Relaxed structures: P63/mmc WSe2(0001) on Cmcm YBO3(100)

12 cells of WSe2(0001) on 2 of YBO3(100), with [11-20] along [010]; the film is strained by +2.9% and −1.2% in the plane and −0.1% along its normal. The learned potential PET-MAD placed the film on the substrate, for up to three pairs of terminations. DFT then relaxed up to 6 Å on each side of the interface, with the rest of the substrate held and the rest of the film rigid, and the same atoms of each slab alone.

The interface (48 B, 144 O, 96 Se, 48 W and 48 Y atoms), relaxed in r2SCAN+rVV10:
384
Lattice="6.5191 0 0 0 17.6316 0 0 0 60.48" pbc="T T F"
O 2.041 0.922 6.821
O 2.041 3.487 6.823
O 4.481 5.329 6.819
O 4.48 7.894 6.819
O 2.041 9.738 6.821
O 2.041 12.303 6.823
O 4.481 14.145 6.819
O 4.48 16.709 6.819
Y -0.001 0 7.15
Y 0.003 4.41 7.149
Y -0.001 8.816 7.15
Y 0.003 13.226 7.149
B 1.791 2.205 7.386
B 4.728 6.612 7.384
B 1.791 11.02 7.386
B 4.728 15.427 7.384
O 0.221 2.204 7.561
O 6.301 6.612 7.561
O 0.221 11.02 7.561
O 6.301 15.428 7.561
Y 3.259 0 8.614
Y 3.26 4.408 8.617
Y 3.259 8.816 8.614
Y 3.26 13.224 8.617
O 2.461 2.203 8.763
O 4.06 6.611 8.761
O 2.461 11.019 8.763
O 4.06 15.427 8.761
O 5.298 0.928 8.853
B 5.988 2.205 8.857
O 5.303 3.486 8.855
O 1.223 5.336 8.855
B 0.532 6.613 8.858
O 1.217 7.893 8.856
O 5.298 9.743 8.853
B 5.988 11.021 8.857
O 5.303 12.302 8.855
O 1.223 14.152 8.855
B 0.532 15.428 8.858
O 1.217 16.709 8.856
O 0.357 2.203 10.033
O 6.162 6.61 10.034
O 0.357 11.019 10.033
O 6.162 15.426 10.034
B 1.883 2.203 10.159
B 4.636 6.611 10.159
B 1.883 11.019 10.159
B 4.636 15.427 10.159
Y 0 0 10.779
O 2.224 0.961 10.783
O 2.225 3.446 10.781
Y 0 4.407 10.779
O 4.294 5.369 10.782
O 4.295 7.854 10.781
Y 0 8.815 10.779
O 2.224 9.777 10.783
O 2.225 12.262 10.781
Y 0 13.223 10.779
O 4.294 14.184 10.782
O 4.295 16.67 10.781
Y 3.26 0 12.537
O 5.487 0.953 12.48
O 5.487 3.454 12.48
Y 3.26 4.408 12.537
O 1.032 5.361 12.48
O 1.032 7.862 12.48
Y 3.26 8.816 12.537
O 5.487 9.769 12.48
O 5.487 12.27 12.48
Y 3.26 13.224 12.537
O 1.032 14.177 12.48
O 1.032 16.678 12.48
B 5.127 2.204 13.099
B 1.392 6.612 13.099
B 5.127 11.02 13.099
B 1.392 15.428 13.099
O 3.627 2.204 13.234
O 2.892 6.612 13.234
O 3.627 11.02 13.234
O 2.892 15.428 13.234
Y 0 0 14.464
O 2.052 0.935 14.464
B 2.76 2.204 14.464
O 5.753 2.204 14.464
O 2.052 3.472 14.464
Y 0 4.408 14.464
O 4.467 5.343 14.464
O 0.766 6.612 14.464
B 3.759 6.612 14.464
O 4.467 7.88 14.464
Y 0 8.816 14.464
O 2.052 9.751 14.464
B 2.76 11.02 14.464
O 5.753 11.02 14.464
O 2.052 12.288 14.464
Y 0 13.224 14.464
O 4.467 14.159 14.464
O 0.766 15.428 14.464
B 3.759 15.428 14.464
O 4.467 16.696 14.464
O 3.627 2.204 15.695
O 2.892 6.612 15.695
O 3.627 11.02 15.695
O 2.892 15.428 15.695
B 5.127 2.204 15.83
B 1.392 6.612 15.83
B 5.127 11.02 15.83
B 1.392 15.428 15.83
Y 3.26 0 16.392
O 5.487 0.953 16.449
O 5.487 3.454 16.449
Y 3.26 4.408 16.392
O 1.032 5.361 16.449
O 1.032 7.862 16.449
Y 3.26 8.816 16.392
O 5.487 9.769 16.449
O 5.487 12.27 16.449
Y 3.26 13.224 16.392
O 1.032 14.177 16.449
O 1.032 16.678 16.449
O 2.228 0.953 18.135
O 2.228 3.454 18.135
O 4.291 5.361 18.135
O 4.291 7.862 18.135
O 2.228 9.769 18.135
O 2.228 12.27 18.135
O 4.291 14.177 18.135
O 4.291 16.678 18.135
Y 0 0 18.192
Y 0 4.408 18.192
Y 0 8.816 18.192
Y 0 13.224 18.192
B 1.868 2.204 18.753
B 4.651 6.612 18.753
B 1.868 11.02 18.753
B 4.651 15.428 18.753
O 0.368 2.204 18.888
O 6.152 6.612 18.888
O 0.368 11.02 18.888
O 6.152 15.428 18.888
Y 3.26 0 20.119
O 5.312 0.935 20.119
O 2.494 2.204 20.119
B 6.02 2.204 20.119
O 5.312 3.472 20.119
Y 3.26 4.408 20.119
O 1.207 5.343 20.119
B 0.499 6.612 20.119
O 4.026 6.612 20.119
O 1.207 7.88 20.119
Y 3.26 8.816 20.119
O 5.312 9.751 20.119
O 2.494 11.02 20.119
B 6.02 11.02 20.119
O 5.312 12.288 20.119
Y 3.26 13.224 20.119
O 1.207 14.159 20.119
B 0.499 15.428 20.119
O 4.026 15.428 20.119
O 1.207 16.696 20.119
O 0.368 2.204 21.349
O 6.152 6.612 21.349
O 0.368 11.02 21.349
O 6.152 15.428 21.349
B 1.868 2.204 21.484
B 4.651 6.612 21.484
B 1.868 11.02 21.484
B 4.651 15.428 21.484
Y 0 0 22.046
Y 0 4.408 22.046
Y 0 8.816 22.046
Y 0 13.224 22.046
O 2.228 0.953 22.103
O 2.228 3.454 22.103
O 4.291 5.361 22.103
O 4.291 7.862 22.103
O 2.228 9.769 22.103
O 2.228 12.27 22.103
O 4.291 14.177 22.103
O 4.291 16.678 22.103
Y 3.259 0 23.813
O 5.477 0.955 23.793
O 5.48 3.447 23.795
Y 3.261 4.407 23.815
O 1.043 5.366 23.792
O 1.04 7.858 23.796
Y 3.261 8.814 23.812
O 5.483 9.771 23.79
O 5.48 12.264 23.787
Y 3.26 13.223 23.814
O 1.035 14.181 23.796
O 1.036 16.675 23.794
B 5.142 2.2 24.416
B 1.379 6.611 24.415
B 5.145 11.017 24.409
B 1.375 15.43 24.415
O 2.908 6.614 24.548
O 3.619 11.016 24.544
O 2.899 15.429 24.547
O 3.614 2.2 24.554
B 2.739 2.209 25.743
O 2.052 3.486 25.748
O 4.472 5.332 25.745
B 3.784 6.609 25.737
O 2.058 9.732 25.748
B 2.747 11.012 25.734
O 2.053 12.287 25.745
O 4.468 14.151 25.741
B 3.775 15.427 25.737
O 4.466 16.705 25.749
O 2.042 0.931 25.758
O 5.728 2.196 25.799
O 0.794 6.609 25.8
O 4.479 7.888 25.753
O 5.737 11.02 25.789
O 0.786 15.433 25.798
Y 0.002 4.405 25.931
Y 0.011 8.815 25.936
Y 0.001 13.224 25.913
Y 6.511 17.628 25.942
O 3.512 2.212 27.023
O 3.012 6.609 27.013
O 3.524 11.008 27.008
O 2.999 15.426 27.015
B 5.072 2.211 27.18
B 1.454 6.603 27.181
B 5.082 11.026 27.167
B 1.444 15.417 27.176
Y 3.243 0.001 27.482
Y 3.261 4.412 27.494
Y 3.281 8.81 27.487
Y 3.26 13.215 27.483
O 5.358 3.496 27.73
O 1.184 5.322 27.745
O 5.372 9.758 27.746
O 5.332 12.317 27.722
O 1.179 14.123 27.721
O 5.329 0.932 27.757
O 1.19 7.878 27.754
O 1.165 16.688 27.763
Se 1.135 3.038 30.533
Se 2.773 5.979 30.545
Se 6.026 5.979 30.517
Se 2.774 0.108 30.594
Se 6.056 0.092 30.556
Se 4.381 3.035 30.564
Se 1.13 8.949 30.554
Se 4.377 8.918 30.561
Se 2.768 11.878 30.561
Se 6.053 11.863 30.554
Se 1.133 14.821 30.578
Se 4.412 14.794 30.561
W 6.029 2.042 32.201
W 2.76 2.068 32.227
W 1.128 4.989 32.184
W 4.407 4.992 32.205
W 2.749 7.929 32.211
W 6.029 7.917 32.189
W 1.134 10.873 32.226
W 4.415 10.881 32.203
W 2.764 13.823 32.225
W 6.044 13.794 32.224
W 1.134 16.74 32.241
W 4.427 16.751 32.224
Se 4.397 8.918 33.847
Se 2.783 0.112 33.874
Se 6.035 0.12 33.89
Se 1.125 3.059 33.861
Se 4.404 3.05 33.867
Se 2.761 5.975 33.851
Se 6.032 5.986 33.854
Se 1.125 8.916 33.869
Se 2.781 11.864 33.865
Se 6.03 11.855 33.886
Se 1.141 14.796 33.896
Se 4.409 14.801 33.871
Se 2.774 2.017 37.113
Se 6.033 2.017 37.113
Se 1.144 4.956 37.113
Se 4.403 4.956 37.113
Se 2.774 7.894 37.113
Se 6.033 7.894 37.113
Se 1.144 10.833 37.113
Se 4.403 10.833 37.113
Se 2.774 13.772 37.113
Se 6.033 13.772 37.113
Se 1.144 16.71 37.113
Se 4.403 16.71 37.113
W 2.774 0.071 38.77
W 6.033 0.071 38.77
W 1.144 3.01 38.77
W 4.403 3.01 38.77
W 2.774 5.949 38.77
W 6.033 5.949 38.77
W 1.144 8.887 38.77
W 4.403 8.887 38.77
W 2.774 11.826 38.77
W 6.033 11.826 38.77
W 1.144 14.764 38.77
W 4.403 14.764 38.77
Se 2.774 2.017 40.428
Se 6.033 2.017 40.428
Se 1.144 4.956 40.428
Se 4.403 4.956 40.428
Se 2.774 7.895 40.428
Se 6.033 7.895 40.428
Se 1.144 10.833 40.428
Se 4.403 10.833 40.428
Se 2.774 13.772 40.428
Se 6.033 13.772 40.428
Se 1.144 16.71 40.428
Se 4.403 16.71 40.428
Se 2.774 0.074 43.65
Se 6.033 0.074 43.65
Se 1.144 3.012 43.65
Se 4.403 3.012 43.65
Se 2.774 5.951 43.65
Se 6.033 5.951 43.65
Se 1.144 8.889 43.65
Se 4.403 8.889 43.65
Se 2.774 11.828 43.65
Se 6.033 11.828 43.65
Se 1.144 14.767 43.65
Se 4.403 14.767 43.65
W 2.774 2.019 45.307
W 6.033 2.019 45.307
W 1.144 4.958 45.307
W 4.403 4.958 45.307
W 2.774 7.896 45.307
W 6.033 7.896 45.307
W 1.144 10.835 45.307
W 4.403 10.835 45.307
W 2.774 13.774 45.307
W 6.033 13.774 45.307
W 1.144 16.712 45.307
W 4.403 16.712 45.307
Se 2.774 0.073 46.965
Se 6.033 0.073 46.965
Se 1.144 3.012 46.965
Se 4.403 3.012 46.965
Se 2.774 5.95 46.965
Se 6.033 5.95 46.965
Se 1.144 8.889 46.965
Se 4.403 8.889 46.965
Se 2.774 11.828 46.965
Se 6.033 11.828 46.965
Se 1.144 14.766 46.965
Se 4.403 14.766 46.965
Se 2.775 1.981 50.288
Se 6.034 1.981 50.288
Se 1.145 4.92 50.288
Se 4.404 4.92 50.288
Se 2.775 7.858 50.288
Se 6.034 7.858 50.288
Se 1.145 10.797 50.288
Se 4.404 10.797 50.288
Se 2.775 13.736 50.288
Se 6.034 13.736 50.288
Se 1.145 16.674 50.288
Se 4.404 16.674 50.288
W 2.775 0.037 51.939
W 6.034 0.037 51.939
W 1.145 2.975 51.939
W 4.404 2.975 51.939
W 2.775 5.914 51.939
W 6.034 5.914 51.939
W 1.145 8.853 51.939
W 4.404 8.853 51.939
W 2.775 11.791 51.939
W 6.034 11.791 51.939
W 1.145 14.73 51.939
W 4.404 14.73 51.939
Se 2.777 1.983 53.593
Se 6.037 1.983 53.593
Se 1.147 4.921 53.593
Se 4.407 4.921 53.593
Se 2.777 7.86 53.593
Se 6.037 7.86 53.593
Se 1.147 10.799 53.593
Se 4.407 10.799 53.593
Se 2.777 13.737 53.593
Se 6.037 13.737 53.593
Se 1.147 16.676 53.593
Se 4.407 16.676 53.593

The strained slab of P63/mmc WSe2(0001) alone (96 Se and 48 W atoms), relaxed in r2SCAN+rVV10:
144
Lattice="6.5191 0 0 0 17.6316 0 0 0 38.4" pbc="T T F"
Se 2.792 0.113 7.646
Se 6.053 0.113 7.645
Se 1.163 3.052 7.646
Se 4.423 3.051 7.646
Se 2.793 5.991 7.646
Se 6.052 5.99 7.646
Se 1.163 8.929 7.646
Se 4.422 8.929 7.646
Se 2.793 11.868 7.646
Se 6.052 11.868 7.645
Se 1.163 14.806 7.645
Se 4.423 14.806 7.645
W 2.791 2.059 9.301
W 6.051 2.059 9.301
W 1.162 4.998 9.301
W 4.421 4.998 9.301
W 2.792 7.937 9.301
W 6.051 7.937 9.301
W 1.162 10.875 9.301
W 4.421 10.876 9.3
W 2.792 13.814 9.3
W 6.051 13.814 9.3
W 1.162 16.752 9.301
W 4.422 16.752 9.3
Se 2.793 0.114 10.954
Se 6.052 0.114 10.954
Se 1.162 3.053 10.954
Se 4.422 3.053 10.954
Se 2.792 5.991 10.954
Se 6.051 5.992 10.954
Se 1.162 8.93 10.954
Se 4.422 8.931 10.954
Se 2.792 11.869 10.954
Se 6.051 11.869 10.954
Se 1.163 14.806 10.954
Se 4.422 14.807 10.954
Se 2.787 1.973 14.275
Se 6.047 1.973 14.275
Se 1.158 4.912 14.275
Se 4.417 4.912 14.275
Se 2.787 7.85 14.275
Se 6.047 7.85 14.275
Se 1.158 10.789 14.275
Se 4.417 10.789 14.275
Se 2.787 13.727 14.275
Se 6.047 13.727 14.275
Se 1.158 16.666 14.275
Se 4.417 16.666 14.275
W 2.788 0.027 15.932
W 6.047 0.027 15.932
W 1.158 2.966 15.932
W 4.417 2.966 15.932
W 2.788 5.904 15.932
W 6.047 5.904 15.932
W 1.158 8.843 15.932
W 4.417 8.843 15.932
W 2.788 11.782 15.932
W 6.047 11.782 15.932
W 1.158 14.72 15.932
W 4.417 14.72 15.932
Se 2.787 1.973 17.589
Se 6.047 1.973 17.589
Se 1.158 4.912 17.589
Se 4.417 4.912 17.589
Se 2.787 7.85 17.589
Se 6.047 7.85 17.589
Se 1.158 10.789 17.589
Se 4.417 10.789 17.589
Se 2.787 13.728 17.589
Se 6.047 13.728 17.589
Se 1.158 16.666 17.589
Se 4.417 16.666 17.589
Se 2.788 0.029 20.811
Se 6.047 0.029 20.811
Se 1.158 2.968 20.811
Se 4.417 2.968 20.811
Se 2.788 5.907 20.811
Se 6.047 5.907 20.811
Se 1.158 8.845 20.811
Se 4.417 8.845 20.811
Se 2.788 11.784 20.811
Se 6.047 11.784 20.811
Se 1.158 14.722 20.811
Se 4.417 14.722 20.811
W 2.788 1.975 22.469
W 6.047 1.975 22.469
W 1.158 4.914 22.469
W 4.417 4.914 22.469
W 2.788 7.852 22.469
W 6.047 7.852 22.469
W 1.158 10.791 22.469
W 4.417 10.791 22.469
W 2.788 13.729 22.469
W 6.047 13.729 22.469
W 1.158 16.668 22.469
W 4.417 16.668 22.469
Se 2.788 0.029 24.126
Se 6.047 0.029 24.126
Se 1.158 2.967 24.126
Se 4.417 2.967 24.126
Se 2.788 5.906 24.126
Se 6.047 5.906 24.126
Se 1.158 8.845 24.126
Se 4.417 8.845 24.126
Se 2.788 11.783 24.126
Se 6.047 11.783 24.126
Se 1.158 14.722 24.126
Se 4.417 14.722 24.126
Se 2.788 1.937 27.45
Se 6.048 1.937 27.45
Se 1.159 4.875 27.45
Se 4.418 4.875 27.45
Se 2.788 7.814 27.45
Se 6.048 7.814 27.45
Se 1.159 10.753 27.45
Se 4.418 10.753 27.45
Se 2.788 13.691 27.45
Se 6.048 13.691 27.45
Se 1.159 16.63 27.45
Se 4.418 16.63 27.45
W 1.159 2.931 29.1
W 4.418 2.931 29.1
W 2.788 5.87 29.1
W 6.048 5.87 29.1
W 1.159 8.808 29.1
W 4.418 8.808 29.1
W 2.788 11.747 29.1
W 6.048 11.747 29.1
W 1.159 14.686 29.1
W 4.418 14.686 29.1
W 2.788 17.624 29.1
W 6.048 17.624 29.1
Se 2.791 1.939 30.755
Se 6.051 1.939 30.755
Se 1.161 4.877 30.755
Se 4.421 4.877 30.755
Se 2.791 7.816 30.755
Se 6.051 7.816 30.755
Se 1.161 10.755 30.755
Se 4.421 10.755 30.755
Se 2.791 13.693 30.755
Se 6.051 13.693 30.755
Se 1.161 16.632 30.755
Se 4.421 16.632 30.755
